Relaxed crystal structures

DyCuIn5 (P4/mmm), relaxed in LDA:
{"group": "P4/mmm", "cell": {"a": 4.545, "c": 7.305}, "sites": [["Dy", "1a", 0, 0, 0], ["Cu", "1b", 0, 0, 0.5], ["In", "1c", 0.5, 0.5, 0], ["In", "4i", 0, 0.5, 0.2996]]}
